Relaxed structures: I-42m Cu2CdGeTe4(001) on Fd-3m Ge(100)

2 cells of Cu2CdGeTe4(001) on 5 of Ge(100), with [110] along [01-3]; the film is strained by +2.8% and +2.8% in the plane and −3.9% along its normal. The learned potential PET-MAD placed the film on the substrate, for up to three pairs of terminations. DFT then relaxed up to 6 Å on each side of the interface, with the rest of the substrate held and the rest of the film rigid, and the same atoms of each slab alone.

The strained slab of I-42m Cu2CdGeTe4(001) alone (8 Cd, 16 Cu, 8 Ge and 32 Te atoms), relaxed in r2SCAN+rVV10:
64
Lattice="4.0008 8.0016 0 -8.0016 4.0008 0 0 0 33.6" pbc="T T F"
Cu 0.598 2.386 6.53
Cu -1.402 8.387 6.533
Te -4.492 2.624 6.556
Te 1.51 4.624 6.554
Te -2.318 6.15 6.558
Te 3.682 8.15 6.554
Cd -2.409 1.38 8.13
Cd -4.41 7.381 8.13
Ge -6.409 3.382 8.207
Ge -0.405 5.381 8.207
Te -1.351 3.488 9.796
Te -5.473 5.278 9.797
Te 0.528 7.278 9.797
Te -3.352 9.489 9.797
Cu 0.587 2.382 11.062
Cu -3.413 4.383 11.066
Cu 2.589 6.384 11.066
Cu -1.414 8.384 11.062
Te -0.527 0.442 12.338
Te -4.283 2.318 12.334
Te 1.718 4.319 12.334
Te -2.527 6.443 12.338
Ge -2.407 1.377 13.931
Cd -6.409 3.375 13.934
Cd -0.408 5.375 13.934
Ge -4.408 7.379 13.931
Te -1.475 3.257 15.531
Te -5.355 5.503 15.527
Te 0.647 7.504 15.527
Te -3.475 9.258 15.531
Cu 0.588 2.383 16.802
Cu -3.414 4.383 16.798
Cu 2.587 6.383 16.798
Cu -1.412 8.384 16.802
Te -0.282 0.318 18.07
Te -4.528 2.442 18.074
Te 1.474 4.443 18.074
Te -2.283 6.319 18.07
Cd -2.409 1.375 19.67
Ge -6.408 3.378 19.668
Ge -0.407 5.378 19.668
Cd -4.409 7.376 19.67
Te -1.354 3.503 21.263
Te -5.476 5.257 21.267
Te 0.526 7.257 21.267
Te -3.354 9.504 21.263
Cu 0.587 2.382 22.534
Cu -3.413 4.383 22.538
Cu 2.589 6.384 22.538
Cu -1.414 8.384 22.534
Te -0.521 0.43 23.8
Te -4.297 2.335 23.797
Te 1.704 4.335 23.797
Te -2.522 6.431 23.8
Ge -2.412 1.378 25.372
Ge -4.412 7.379 25.372
Cd -6.413 3.379 25.466
Cd -0.411 5.38 25.466
Te -1.332 3.127 27.009
Cu -3.416 4.371 27.023
Te -5.489 5.628 27.012
Cu 2.586 6.372 27.023
Te 0.513 7.628 27.012
Te -3.333 9.129 27.009
